Relaxed structures from a DFT study of Ni on W's site in free-standing monolayer 2H-WS2

They can include metastable forms and reference structures, such as a clean host or a free molecule. Learned potentials proposed many of the starting structures, and made any amorphous part.

A slab (NiS72W35, charge +2), relaxed in r2SCAN+rVV10:
108
Lattice="19.0199 0 0 -9.5099 16.4717 0 0 0 19" pbc="T T F"
S 7.704 15.428 7.776
S 6.26 12.731 7.923
S 4.646 15.526 7.923
S 9.502 1.835 8.015
S 12.673 1.839 7.983
S 15.893 1.841 7.971
S -1.555 4.587 8.035
S 7.927 4.576 8.025
S 11.097 4.58 8.006
S 14.274 4.58 8.001
S -3.165 7.318 8.022
S 0.003 7.314 8.038
S 3.169 7.309 8.034
S 6.341 7.311 8.016
S 9.515 7.32 8.007
S 12.685 7.323 8.005
S 1.567 10.049 8.017
S 4.733 10.036 7.998
S -4.755 10.071 8.022
S -1.592 10.062 8.025
S 7.93 10.055 7.985
S 11.104 10.071 8.002
S -6.314 12.83 8.036
S -3.174 12.816 8.038
S -0.024 12.804 8.017
S 3.12 12.782 7.977
S 9.542 12.842 7.972
S -1.595 15.561 8.033
S 1.549 15.552 7.998
S 3.169 1.829 8.105
S 6.339 1.837 8.051
S 1.597 4.573 8.062
S 4.761 4.57 8.051
S -4.751 15.568 8.062
S 0.017 1.745 8.203
S -7.99 15.613 8.204
W 7.841 13.71 9.415
W 6.285 16.406 9.414
W 12.659 0.002 9.541
W 14.278 2.731 9.543
W 6.332 10.962 9.542
W 9.504 10.998 9.544
W 4.722 13.707 9.506
W 6.355 0.009 9.617
W 9.509 0.005 9.582
W 11.101 2.745 9.566
W -1.578 2.792 9.615
W 4.774 2.756 9.634
W 7.938 2.752 9.597
W 0.012 5.497 9.617
W 3.186 5.499 9.617
W 6.353 5.497 9.597
W 9.519 5.495 9.577
W 12.687 5.492 9.569
W 15.85 5.482 9.584
W -1.588 8.236 9.593
W 1.586 8.235 9.596
W 4.76 8.232 9.583
W 7.929 8.24 9.567
W 11.1 8.24 9.569
W 14.261 8.233 9.579
W -3.171 10.978 9.593
W -0.007 10.977 9.586
W 3.157 10.972 9.565
W 12.673 10.984 9.585
W -7.881 13.708 9.616
W -4.744 13.733 9.618
W -1.585 13.727 9.596
W 1.571 13.72 9.565
W 1.607 2.8 9.674
W -6.281 16.463 9.674
Ni 0.394 0.228 9.825
S 7.997 15.598 10.872
S 9.532 1.836 11.148
S 12.696 1.823 11.115
S 15.865 1.756 11.072
S 11.107 4.575 11.134
S 14.263 4.551 11.129
S -3.18 7.317 11.148
S 6.356 7.336 11.149
S 9.516 7.33 11.134
S 12.676 7.318 11.139
S -4.763 10.058 11.148
S 1.586 10.072 11.149
S 4.756 10.074 11.129
S 7.927 10.082 11.116
S 11.073 10.075 11.13
S 0.006 12.809 11.149
S 3.172 12.812 11.114
S 6.328 12.825 11.061
S 9.454 12.861 11.073
S 4.761 15.539 11.061
S 1.593 15.553 11.128
S 6.375 1.841 11.182
S 0.021 1.896 11.222
S 3.208 1.852 11.224
S -1.594 4.601 11.179
S 1.606 4.632 11.21
S 4.782 4.599 11.182
S 7.947 4.588 11.156
S -0.003 7.337 11.168
S 3.183 7.341 11.165
S -1.587 10.064 11.157
S -6.322 12.79 11.18
S -3.156 12.8 11.168
S -7.857 15.542 11.221
S -4.695 15.546 11.21
S -1.561 15.557 11.165

A slab (NiS72W35, charge +2, net moment 2 μB), relaxed in r2SCAN+rVV10:
108
Lattice="19.0199 0 0 -9.5099 16.4717 0 0 0 19" pbc="T T F"
S 3.15 1.819 7.947
S 6.339 1.834 7.934
S 9.51 1.834 7.932
S 12.681 1.834 7.934
S 15.87 1.819 7.947
S -1.588 4.606 7.931
S 1.588 4.605 7.931
S 4.757 4.573 7.934
S 7.926 4.576 7.934
S 11.094 4.576 7.934
S 14.262 4.573 7.935
S -3.174 7.325 7.935
S 0 7.332 7.933
S 3.174 7.325 7.935
S 6.343 7.319 7.932
S 9.51 7.32 7.934
S 12.677 7.319 7.933
S -4.753 10.06 7.935
S -1.584 10.066 7.934
S 1.584 10.066 7.934
S 4.753 10.061 7.934
S 7.929 10.065 7.934
S 11.091 10.065 7.934
S -6.315 12.793 7.93
S -3.16 12.805 7.933
S 0 12.81 7.934
S 3.16 12.806 7.933
S 6.315 12.793 7.93
S 9.509 12.834 7.946
S -4.727 15.544 7.93
S 4.728 15.545 7.93
S -1.579 15.558 7.934
S 1.58 15.558 7.934
S 0 1.852 7.969
S -7.903 15.542 7.966
S 7.905 15.545 7.967
Ni 0.001 0.001 9.506
W 6.349 0.005 9.499
W 9.51 0.005 9.499
W 12.672 0.005 9.499
W 4.749 2.742 9.5
W 7.926 2.746 9.498
W 11.094 2.745 9.499
W 14.271 2.741 9.5
W -1.575 2.795 9.501
W 1.574 2.794 9.501
W 0 5.507 9.5
W 3.179 5.495 9.499
W 6.341 5.491 9.498
W 9.51 5.49 9.498
W 12.679 5.491 9.499
W 15.84 5.495 9.5
W -1.586 8.24 9.5
W 1.586 8.239 9.499
W 4.76 8.233 9.499
W 7.925 8.235 9.499
W 11.095 8.235 9.499
W 14.26 8.233 9.499
W -3.167 10.978 9.499
W 0 10.981 9.499
W 3.168 10.978 9.499
W 6.341 10.971 9.499
W 9.51 10.988 9.499
W 12.679 10.971 9.5
W -7.877 13.71 9.499
W -4.74 13.718 9.5
W -1.581 13.726 9.499
W 1.581 13.726 9.499
W 4.741 13.718 9.499
W 7.877 13.71 9.5
W -6.301 16.438 9.501
W 6.302 16.438 9.5
S -0.001 1.857 11.037
S -7.902 15.545 11.033
S 7.907 15.546 11.032
S 3.151 1.819 11.054
S 6.34 1.834 11.064
S 9.51 1.834 11.065
S 12.68 1.834 11.065
S 15.869 1.819 11.054
S -1.589 4.607 11.07
S 1.589 4.606 11.07
S 4.758 4.573 11.064
S 7.926 4.576 11.063
S 11.094 4.576 11.063
S 14.261 4.573 11.065
S -3.174 7.325 11.064
S 0 7.333 11.066
S 3.174 7.325 11.064
S 6.343 7.319 11.065
S 9.51 7.319 11.063
S 12.676 7.319 11.066
S -4.753 10.06 11.064
S -1.584 10.066 11.065
S 1.585 10.066 11.065
S 4.753 10.06 11.064
S 7.929 10.064 11.064
S 11.091 10.064 11.065
S -6.315 12.794 11.069
S -3.159 12.805 11.066
S 0 12.81 11.065
S 3.16 12.805 11.066
S 6.315 12.793 11.069
S 9.51 12.834 11.053
S -4.725 15.544 11.069
S 4.727 15.544 11.069
S -1.578 15.558 11.064
S 1.58 15.558 11.064

A slab (NiS72W35, charge +2, net moment 2 μB), relaxed in r2SCAN+rVV10:
108
Lattice="19.0199 0 0 -9.5099 16.4717 0 0 0 19" pbc="T T F"
S 6.341 1.835 7.938
S 9.512 1.831 7.933
S 12.686 1.832 7.933
S 15.882 1.815 7.947
S -1.579 4.618 7.929
S 1.595 4.62 7.928
S 4.762 4.578 7.937
S 7.929 4.573 7.937
S 11.099 4.572 7.937
S 14.268 4.57 7.936
S -3.173 7.327 7.938
S 0 7.34 7.937
S 3.175 7.33 7.937
S 6.343 7.315 7.934
S 9.513 7.311 7.935
S 12.682 7.315 7.934
S 7.922 10.047 7.932
S -4.758 10.065 7.936
S -1.589 10.073 7.937
S 1.582 10.071 7.935
S 4.752 10.059 7.932
S 11.099 10.05 7.934
S -6.334 12.807 7.927
S -3.172 12.813 7.939
S -0.006 12.814 7.935
S 3.16 12.805 7.933
S 6.319 12.787 7.917
S 9.508 12.783 7.929
S 4.731 15.537 7.918
S -4.752 15.552 7.931
S -1.589 15.561 7.938
S 1.58 15.558 7.936
S 3.162 1.833 7.95
S 0.011 1.865 7.999
S 7.93 15.542 7.984
S -7.99 15.586 8.027
W 6.335 0.007 9.503
W 9.508 0.006 9.5
W 12.681 0.004 9.497
Ni 0.238 0.231 9.524
W 4.758 2.75 9.505
W 7.93 2.744 9.501
W 11.098 2.741 9.5
W 14.279 2.737 9.499
W -1.582 2.822 9.505
W 1.599 2.826 9.51
W 0.007 5.515 9.505
W 3.183 5.503 9.504
W 6.345 5.49 9.502
W 9.514 5.486 9.501
W 12.685 5.487 9.501
W 15.845 5.494 9.502
W -1.588 8.246 9.502
W 1.588 8.245 9.502
W 4.761 8.235 9.5
W 7.927 8.224 9.499
W 11.098 8.225 9.5
W 14.26 8.236 9.501
W -3.175 10.982 9.502
W -0.003 10.986 9.501
W 3.169 10.978 9.499
W 6.336 10.967 9.497
W 9.509 10.96 9.498
W 12.677 10.977 9.501
W -4.759 13.729 9.503
W -1.587 13.729 9.501
W 1.579 13.726 9.499
W 4.75 13.718 9.494
W 7.904 13.659 9.488
W 11.097 13.668 9.502
W 6.297 16.425 9.49
W -6.309 16.453 9.508
S 15.88 1.809 11.05
S 0.013 1.882 11.031
S -7.975 15.581 10.996
S 7.963 15.563 10.964
S 3.166 1.834 11.065
S 6.344 1.835 11.068
S 9.514 1.831 11.067
S 12.687 1.83 11.064
S -1.581 4.619 11.08
S 1.597 4.626 11.083
S 4.764 4.58 11.069
S 7.931 4.574 11.066
S 11.099 4.571 11.064
S 14.266 4.568 11.066
S -3.174 7.328 11.066
S 0.001 7.343 11.069
S 3.177 7.333 11.067
S 6.344 7.317 11.067
S 9.513 7.312 11.066
S 12.681 7.314 11.067
S 7.922 10.05 11.064
S -4.758 10.065 11.067
S -1.588 10.074 11.067
S 1.584 10.073 11.066
S 4.754 10.062 11.065
S 11.097 10.051 11.065
S -6.336 12.806 11.077
S -3.171 12.812 11.065
S -0.003 12.815 11.066
S 3.164 12.807 11.061
S 6.325 12.795 11.069
S 9.5 12.786 11.062
S -4.747 15.55 11.078
S 4.738 15.537 11.069
S -1.586 15.561 11.064
S 1.584 15.558 11.061

A slab (NiS72W35), relaxed in r2SCAN+rVV10:
108
Lattice="19.0199 0 0 -9.5099 16.4717 0 0 0 19" pbc="T T F"
S 7.768 15.465 7.787
S 6.291 12.757 7.92
S 4.684 15.54 7.92
S 6.329 1.832 8.034
S 9.499 1.831 7.999
S 12.667 1.834 7.969
S 15.865 1.861 7.952
S -1.563 4.589 8.013
S 1.589 4.574 8.041
S 4.751 4.564 8.034
S 7.92 4.572 8.008
S 11.093 4.578 7.99
S 14.27 4.586 7.987
S -3.166 7.322 8.002
S 0.002 7.318 8.019
S 3.166 7.312 8.014
S 6.336 7.31 7.999
S 9.512 7.317 7.99
S 12.684 7.322 7.991
S 4.738 10.046 7.98
S -4.751 10.068 8.002
S -1.589 10.063 8.006
S 1.572 10.055 7.998
S 7.922 10.051 7.969
S 11.107 10.064 7.987
S -6.317 12.823 8.013
S -3.172 12.813 8.019
S -0.016 12.805 7.998
S 3.135 12.79 7.963
S 9.544 12.807 7.952
S -4.754 15.56 8.041
S -1.594 15.557 8.014
S 1.56 15.551 7.98
S 3.152 1.819 8.098
S 0.007 1.739 8.204
S -8.002 15.608 8.205
W 7.896 13.722 9.416
W 6.323 16.447 9.416
W 11.097 2.745 9.549
W 14.262 2.737 9.528
W 7.926 8.236 9.549
W 3.163 10.978 9.546
W 6.33 10.969 9.525
W 9.502 10.981 9.528
W 1.579 13.721 9.546
W 4.735 13.714 9.493
W 3.156 16.468 9.525
W 6.353 0.001 9.596
W 9.512 -0.001 9.562
W 4.764 2.75 9.616
W 7.93 2.747 9.577
W 17.395 2.787 9.589
W -3.168 5.494 9.565
W 0.007 5.501 9.597
W 3.178 5.501 9.596
W 6.344 5.494 9.577
W 9.513 5.492 9.558
W 12.682 5.491 9.552
W -1.588 8.238 9.573
W 1.585 8.24 9.575
W 4.756 8.237 9.562
W 11.097 8.236 9.552
W 14.264 8.234 9.561
W -6.336 10.98 9.565
W -3.17 10.977 9.573
W -0.003 10.979 9.566
W -4.742 13.726 9.597
W -1.581 13.724 9.575
W 11.11 13.67 9.589
W 1.586 2.812 9.66
W -6.282 16.438 9.659
Ni 0.48 0.279 9.805
S 8.073 15.641 10.834
S 6.349 12.838 11.044
S 4.783 15.55 11.044
S 9.527 1.83 11.126
S 12.686 1.82 11.098
S 15.839 1.776 11.069
S 7.939 4.583 11.133
S 11.101 4.573 11.115
S 14.26 4.558 11.109
S -3.179 7.321 11.129
S -0.003 7.341 11.145
S 3.18 7.344 11.142
S 6.349 7.334 11.126
S 9.512 7.326 11.115
S 12.676 7.317 11.118
S -4.759 10.057 11.129
S -1.584 10.066 11.135
S 1.589 10.076 11.127
S 4.758 10.08 11.11
S 7.92 10.075 11.098
S 11.079 10.069 11.109
S -3.154 12.798 11.145
S 0.012 12.809 11.127
S 3.18 12.817 11.095
S 9.458 12.827 11.07
S -1.56 15.552 11.142
S 1.599 15.552 11.11
S 3.193 1.843 11.201
S 6.366 1.834 11.16
S 0.01 1.918 11.213
S -1.599 4.598 11.158
S 1.598 4.642 11.191
S 4.772 4.595 11.16
S -6.327 12.787 11.158
S -7.845 15.521 11.211
S -4.692 15.534 11.191

A slab (NiS72W35, net moment 2 μB), relaxed in r2SCAN+rVV10:
108
Lattice="19.0199 0 0 -9.5099 16.4717 0 0 0 19" pbc="T T F"
S 12.657 1.833 7.837
S 15.829 1.842 7.794
S 0.002 1.908 7.789
S -1.595 4.635 7.806
S 1.601 4.608 7.83
S 14.25 4.593 7.837
S 3.152 12.798 7.85
S 6.319 12.781 7.83
S 4.698 15.534 7.806
S 7.857 15.516 7.788
S 3.182 1.773 7.93
S 6.333 1.822 7.899
S 9.494 1.831 7.87
S 4.76 4.561 7.886
S 7.92 4.573 7.882
S 11.082 4.582 7.864
S -3.179 7.342 7.855
S 0.002 7.341 7.85
S 3.179 7.324 7.866
S 6.344 7.318 7.879
S 9.509 7.326 7.882
S 12.671 7.333 7.871
S -4.76 10.079 7.887
S -1.591 10.076 7.869
S 1.582 10.067 7.861
S 4.756 10.056 7.866
S 7.939 10.068 7.885
S 11.098 10.075 7.899
S -6.348 12.838 7.95
S -3.182 12.817 7.902
S -0.013 12.81 7.869
S 9.565 12.829 7.929
S -4.784 15.55 7.95
S -1.599 15.553 7.886
S 1.562 15.553 7.854
S -8.063 15.635 8.14
Ni 18.568 0.26 9.184
W -1.584 2.802 9.337
W 6.291 16.441 9.336
W 9.509 0 9.434
W 12.67 0 9.4
W 7.925 2.745 9.448
W 11.091 2.746 9.42
W 14.259 2.748 9.38
W 1.618 2.804 9.403
W -3.176 5.498 9.4
W -0.004 5.501 9.398
W 3.169 5.497 9.43
W 6.339 5.491 9.445
W 9.507 5.491 9.439
W 12.677 5.492 9.42
W -4.756 8.236 9.434
W -1.586 8.24 9.421
W 1.587 8.239 9.423
W 4.755 8.235 9.435
W 7.923 8.236 9.445
W 11.095 8.235 9.448
W -3.164 10.977 9.45
W 0.002 10.979 9.43
W 3.168 10.977 9.423
W 6.333 10.978 9.43
W -1.579 13.722 9.45
W 1.581 13.724 9.42
W 4.743 13.723 9.397
W 7.891 13.668 9.402
W 4.756 2.742 9.467
W -6.331 10.972 9.471
W 9.513 10.981 9.466
W -4.74 13.717 9.503
W -3.158 16.468 9.47
W -7.892 13.715 9.577
W -6.314 16.448 9.579
S 0.006 1.727 10.789
S 8.016 15.602 10.789
S 15.872 1.816 10.901
S 6.351 1.835 11.025
S 9.522 1.831 10.997
S 12.694 1.83 10.962
S 3.153 1.858 11.04
S -1.585 4.569 10.953
S 1.564 4.596 10.987
S 4.749 4.588 11.01
S 7.927 4.578 11.007
S 11.101 4.571 10.989
S 14.271 4.562 10.963
S -3.165 7.31 10.982
S -0.002 7.318 10.976
S 3.165 7.325 10.994
S 6.336 7.323 11.005
S 9.508 7.317 11.007
S 12.685 7.309 10.997
S -4.739 10.046 11.015
S -1.573 10.055 10.998
S 1.588 10.064 10.99
S 4.749 10.068 10.994
S 7.91 10.064 11.009
S 11.095 10.053 11.025
S -3.137 12.791 11.031
S 0.015 12.806 10.997
S 3.171 12.814 10.976
S 6.312 12.819 10.986
S 9.476 12.812 11.039
S -1.56 15.552 11.015
S 1.596 15.557 10.981
S 4.761 15.559 10.952
S -6.293 12.761 11.078
S -4.686 15.54 11.077
S -7.766 15.465 11.212

A slab (NiS72W35, net moment 4 μB), relaxed in r2SCAN+rVV10:
108
Lattice="19.0199 0 0 -9.5099 16.4717 0 0 0 19" pbc="T T F"
S 3.174 1.837 7.941
S 6.345 1.832 7.937
S 9.517 1.829 7.937
S 12.696 1.825 7.938
S -1.578 4.604 7.934
S 1.596 4.616 7.927
S 4.762 4.582 7.936
S 7.932 4.573 7.937
S 11.104 4.57 7.938
S 14.276 4.563 7.938
S -3.171 7.327 7.937
S 0 7.339 7.934
S 3.173 7.332 7.934
S 6.344 7.318 7.937
S 9.515 7.315 7.937
S 12.684 7.314 7.937
S -4.759 10.068 7.937
S -1.59 10.072 7.935
S 1.578 10.069 7.935
S 4.747 10.058 7.934
S 7.923 10.056 7.936
S 11.095 10.06 7.937
S -6.341 12.813 7.934
S -3.174 12.813 7.937
S -0.008 12.812 7.935
S 3.154 12.802 7.934
S 6.31 12.781 7.927
S 9.506 12.804 7.941
S 4.733 15.535 7.935
S -4.757 15.556 7.934
S -1.589 15.558 7.937
S 1.579 15.554 7.937
S 15.894 1.804 7.954
S 0.025 1.873 7.964
S 7.899 15.513 7.962
S -7.965 15.579 7.981
W 3.187 0.008 9.5
W 6.338 0.001 9.5
W 9.508 0 9.5
Ni 18.912 0.062 9.501
W 7.933 2.744 9.5
W 11.106 2.739 9.5
W 14.288 2.732 9.5
W -1.541 2.788 9.5
W 1.614 2.806 9.5
W 4.762 2.753 9.5
W -3.169 5.496 9.5
W 0.007 5.516 9.5
W 3.179 5.509 9.5
W 6.347 5.491 9.5
W 9.517 5.486 9.5
W 12.691 5.483 9.5
W -4.756 8.237 9.5
W -1.586 8.245 9.5
W 1.585 8.244 9.5
W 4.756 8.235 9.5
W 7.928 8.23 9.5
W 11.099 8.229 9.5
W -3.174 10.983 9.5
W -0.006 10.984 9.5
W 3.163 10.976 9.5
W 6.329 10.963 9.5
W 9.507 10.971 9.5
W 12.678 10.982 9.5
W -4.76 13.729 9.5
W -1.59 13.728 9.5
W 1.576 13.722 9.5
W 4.736 13.707 9.5
W 7.887 13.67 9.5
W 11.096 13.707 9.5
W 6.324 16.412 9.5
W 3.165 16.467 9.5
S 15.894 1.804 11.046
S 0.025 1.875 11.039
S 7.9 15.513 11.037
S -7.965 15.579 11.02
S 3.174 1.837 11.059
S 6.345 1.832 11.062
S 9.517 1.829 11.063
S 12.696 1.825 11.062
S -1.578 4.605 11.066
S 1.596 4.617 11.073
S 4.762 4.582 11.064
S 7.932 4.573 11.062
S 11.104 4.57 11.062
S 14.276 4.564 11.062
S -3.171 7.327 11.062
S 0 7.339 11.065
S 3.173 7.332 11.065
S 6.344 7.318 11.063
S 9.515 7.315 11.062
S 12.684 7.314 11.063
S -4.759 10.067 11.063
S -1.59 10.072 11.064
S 1.578 10.069 11.064
S 4.747 10.058 11.065
S 7.923 10.056 11.064
S 11.095 10.06 11.062
S -6.341 12.813 11.066
S -3.174 12.813 11.062
S -0.008 12.812 11.064
S 3.154 12.802 11.065
S 6.31 12.781 11.073
S 9.506 12.804 11.059
S 4.733 15.535 11.066
S -4.757 15.556 11.066
S -1.588 15.558 11.063
S 1.579 15.554 11.063

A slab (NiS72W35, net moment 2 μB), relaxed in r2SCAN+rVV10:
108
Lattice="19.0199 0 0 -9.5099 16.4717 0 0 0 19" pbc="T T F"
S 3.169 1.837 7.939
S 6.343 1.83 7.937
S 9.515 1.829 7.937
S 12.695 1.827 7.938
S -1.582 4.615 7.932
S 1.594 4.616 7.93
S 4.76 4.58 7.936
S 7.93 4.572 7.937
S 11.102 4.569 7.938
S 14.275 4.566 7.938
S -3.171 7.331 7.937
S 0 7.342 7.934
S 3.172 7.332 7.935
S 6.342 7.317 7.936
S 9.514 7.313 7.937
S 12.684 7.314 7.937
S -4.757 10.067 7.937
S -1.589 10.074 7.935
S 1.58 10.071 7.936
S 4.748 10.059 7.935
S 7.923 10.054 7.937
S 11.098 10.056 7.936
S -6.335 12.807 7.929
S -3.173 12.814 7.937
S -0.007 12.814 7.936
S 3.156 12.804 7.935
S 6.312 12.784 7.926
S 9.505 12.799 7.942
S 4.734 15.538 7.933
S -4.762 15.556 7.934
S -1.59 15.558 7.937
S 1.579 15.555 7.937
S 15.893 1.806 7.956
S 0.013 1.894 7.951
S 7.901 15.518 7.962
S -7.99 15.579 7.997
W 3.177 0.007 9.499
W 6.335 0 9.5
W 9.506 0 9.5
Ni 18.898 0.126 9.499
W 4.758 2.749 9.5
W 7.93 2.743 9.5
W 11.104 2.739 9.5
W 14.286 2.735 9.5
W -1.541 2.801 9.5
W 1.614 2.801 9.499
W -3.171 5.501 9.5
W 0.003 5.52 9.5
W 3.178 5.508 9.5
W 6.345 5.489 9.5
W 9.516 5.485 9.5
W 12.689 5.483 9.5
W -4.756 8.238 9.5
W -1.586 8.248 9.5
W 1.586 8.246 9.5
W 4.756 8.235 9.5
W 7.926 8.228 9.5
W 11.099 8.228 9.5
W -3.173 10.984 9.5
W -0.005 10.986 9.5
W 3.164 10.978 9.5
W 6.331 10.966 9.5
W 9.511 10.967 9.5
W 12.679 10.979 9.5
W -4.76 13.727 9.5
W -1.589 13.729 9.5
W 1.576 13.724 9.5
W 4.739 13.712 9.5
W 7.891 13.66 9.5
W 11.107 13.697 9.5
W 6.323 16.412 9.5
W 3.165 16.468 9.5
S 15.893 1.806 11.044
S 0.014 1.894 11.048
S 7.902 15.518 11.037
S -7.99 15.579 11.001
S 3.169 1.836 11.06
S 6.343 1.83 11.062
S 9.515 1.829 11.063
S 12.695 1.827 11.062
S -1.582 4.614 11.068
S 1.594 4.615 11.07
S 4.76 4.58 11.063
S 7.93 4.572 11.063
S 11.102 4.569 11.062
S 14.275 4.566 11.063
S -3.171 7.331 11.063
S 0 7.342 11.066
S 3.172 7.332 11.065
S 6.342 7.317 11.063
S 9.514 7.313 11.063
S 12.684 7.314 11.063
S -4.757 10.067 11.063
S -1.589 10.074 11.064
S 1.58 10.071 11.065
S 4.748 10.059 11.065
S 7.924 10.054 11.063
S 11.098 10.056 11.064
S -6.335 12.807 11.071
S -3.173 12.814 11.062
S -0.007 12.814 11.064
S 3.156 12.804 11.065
S 6.312 12.784 11.074
S 9.506 12.799 11.058
S 4.734 15.538 11.067
S -4.763 15.556 11.065
S -1.59 15.558 11.063
S 1.578 15.555 11.063

A slab (NiS72W35, charge +1, net moment 1 μB), relaxed in r2SCAN+rVV10:
108
Lattice="19.0199 0 0 -9.5099 16.4717 0 0 0 19" pbc="T T F"
S 7.735 15.443 7.778
S 6.275 12.741 7.919
S 4.663 15.531 7.919
S 6.334 1.835 8.039
S 9.503 1.833 8.005
S 12.672 1.834 7.973
S 15.887 1.852 7.96
S -1.558 4.59 8.025
S 1.596 4.578 8.049
S 4.758 4.568 8.039
S 7.925 4.574 8.013
S 11.097 4.578 7.996
S 14.274 4.581 7.992
S -3.166 7.321 8.01
S 0.002 7.318 8.026
S 3.168 7.312 8.021
S 6.339 7.31 8.005
S 9.515 7.317 7.995
S 12.685 7.321 7.996
S 4.735 10.04 7.986
S -4.753 10.069 8.009
S -1.592 10.063 8.013
S 1.569 10.053 8.005
S 7.924 10.05 7.972
S 11.106 10.065 7.991
S -6.319 12.827 8.023
S -3.175 12.816 8.026
S -0.021 12.805 8.005
S 3.126 12.785 7.966
S 9.545 12.817 7.956
S -4.755 15.565 8.048
S -1.596 15.559 8.021
S 1.554 15.551 7.987
S 3.161 1.826 8.099
S 0.019 1.757 8.197
S -8.003 15.616 8.203
W 7.873 13.714 9.412
W 6.312 16.417 9.408
W 12.662 -0.001 9.53
W 14.273 2.73 9.532
W 6.33 10.962 9.529
W 9.501 10.986 9.532
W 4.726 13.708 9.496
W 6.353 0.006 9.603
W 9.51 0.002 9.569
W 7.936 2.749 9.584
W 11.102 2.744 9.555
W -1.594 2.789 9.6
W 4.77 2.754 9.622
W -3.169 5.489 9.572
W 0.011 5.502 9.605
W 3.185 5.502 9.604
W 6.35 5.495 9.584
W 9.517 5.492 9.565
W 12.686 5.489 9.558
W -1.588 8.237 9.58
W 1.586 8.238 9.583
W 4.758 8.235 9.569
W 7.929 8.237 9.554
W 11.099 8.236 9.557
W 14.262 8.234 9.568
W -6.342 10.982 9.572
W -3.172 10.978 9.58
W -0.006 10.978 9.573
W 3.16 10.975 9.552
W -7.905 13.689 9.596
W -4.745 13.731 9.604
W -1.584 13.726 9.583
W 1.575 13.72 9.553
W 1.6 2.812 9.666
W -6.284 16.452 9.663
Ni 0.438 0.27 9.81
S 8.037 15.617 10.845
S 6.339 12.829 11.048
S 4.774 15.543 11.047
S 9.531 1.832 11.134
S 12.694 1.82 11.104
S 15.86 1.766 11.065
S 7.944 4.585 11.142
S 11.106 4.573 11.122
S 14.264 4.551 11.116
S -3.179 7.32 11.136
S 6.354 7.335 11.134
S 9.515 7.327 11.122
S 12.676 7.316 11.126
S -4.762 10.058 11.136
S -1.587 10.066 11.143
S 1.588 10.075 11.135
S 4.757 10.077 11.116
S 7.922 10.077 11.104
S 11.076 10.071 11.115
S 0.008 12.81 11.135
S 3.175 12.814 11.102
S 9.459 12.837 11.068
S 1.596 15.552 11.116
S 3.202 1.849 11.21
S 6.371 1.838 11.168
S 0.021 1.924 11.222
S -1.595 4.601 11.164
S 1.605 4.643 11.199
S 4.779 4.598 11.168
S -0.003 7.342 11.154
S 3.182 7.344 11.151
S -6.33 12.792 11.162
S -3.158 12.8 11.153
S -7.854 15.535 11.213
S -4.696 15.541 11.197
S -1.562 15.555 11.15

A slab (NiS72W35, charge +1, net moment 3 μB), relaxed in r2SCAN+rVV10:
108
Lattice="19.0199 0 0 -9.5099 16.4717 0 0 0 19" pbc="T T F"
S 6.331 1.831 7.935
S 9.51 1.831 7.935
S 12.689 1.83 7.937
S 0 1.915 7.949
S -1.59 4.624 7.932
S 1.589 4.625 7.931
S 4.753 4.571 7.935
S 7.923 4.571 7.936
S 11.096 4.571 7.937
S 14.267 4.571 7.937
S -3.175 7.334 7.935
S 0 7.347 7.932
S 3.174 7.334 7.935
S 6.34 7.315 7.935
S 9.51 7.312 7.935
S 12.679 7.315 7.935
S -4.755 10.064 7.934
S -1.586 10.075 7.935
S 1.586 10.076 7.935
S 4.755 10.064 7.935
S 7.923 10.053 7.936
S 11.096 10.053 7.935
S -6.33 12.797 7.93
S -3.167 12.81 7.934
S 0 12.816 7.935
S 3.166 12.81 7.936
S 6.33 12.797 7.932
S 9.509 12.792 7.936
S -4.747 15.546 7.933
S 4.747 15.546 7.935
S -1.585 15.559 7.937
S 1.585 15.559 7.938
S 3.136 1.819 7.95
S 15.883 1.818 7.952
S -7.947 15.551 7.977
S 7.944 15.551 7.978
W 6.337 0.003 9.499
W 9.51 0.003 9.5
W 12.682 0.003 9.501
Ni -0.001 0.134 9.505
W 4.741 2.74 9.499
W 7.922 2.741 9.499
W 11.098 2.741 9.5
W 14.279 2.74 9.501
W -1.568 2.813 9.502
W 1.568 2.813 9.501
W -3.179 5.506 9.5
W 0 5.526 9.5
W 3.178 5.506 9.499
W 6.337 5.486 9.499
W 9.51 5.484 9.499
W 12.682 5.486 9.5
W -1.587 8.25 9.5
W 1.587 8.25 9.5
W 4.759 8.238 9.5
W 7.924 8.226 9.5
W 11.095 8.226 9.5
W 14.26 8.238 9.5
W -3.172 10.983 9.499
W 0 10.988 9.5
W 3.171 10.983 9.5
W 6.338 10.971 9.501
W 9.51 10.965 9.5
W 12.681 10.971 9.5
W -4.752 13.72 9.499
W -1.585 13.728 9.499
W 1.584 13.728 9.5
W 4.751 13.72 9.501
W 7.917 13.683 9.5
W 11.102 13.683 9.499
W -6.334 16.429 9.499
W 6.333 16.429 9.501
S 3.137 1.819 11.049
S -7.947 15.553 11.02
S 7.947 15.553 11.022
S 6.331 1.831 11.062
S 9.509 1.831 11.064
S 12.688 1.831 11.064
S 15.883 1.819 11.051
S 0 1.92 11.058
S -1.59 4.626 11.069
S 1.59 4.626 11.069
S 4.753 4.571 11.063
S 7.923 4.571 11.062
S 11.096 4.571 11.063
S 14.267 4.571 11.064
S -3.175 7.334 11.064
S 0 7.347 11.067
S 3.174 7.334 11.064
S 6.34 7.314 11.064
S 9.51 7.312 11.064
S 12.679 7.315 11.064
S -4.755 10.064 11.065
S -1.586 10.075 11.064
S 1.585 10.075 11.064
S 4.754 10.064 11.065
S 7.923 10.053 11.065
S 11.096 10.053 11.064
S -6.33 12.798 11.068
S -3.167 12.81 11.064
S -0.001 12.816 11.064
S 3.166 12.81 11.065
S 6.33 12.797 11.07
S 9.51 12.792 11.064
S -4.747 15.546 11.065
S 4.746 15.546 11.067
S -1.586 15.559 11.062
S 1.584 15.559 11.063
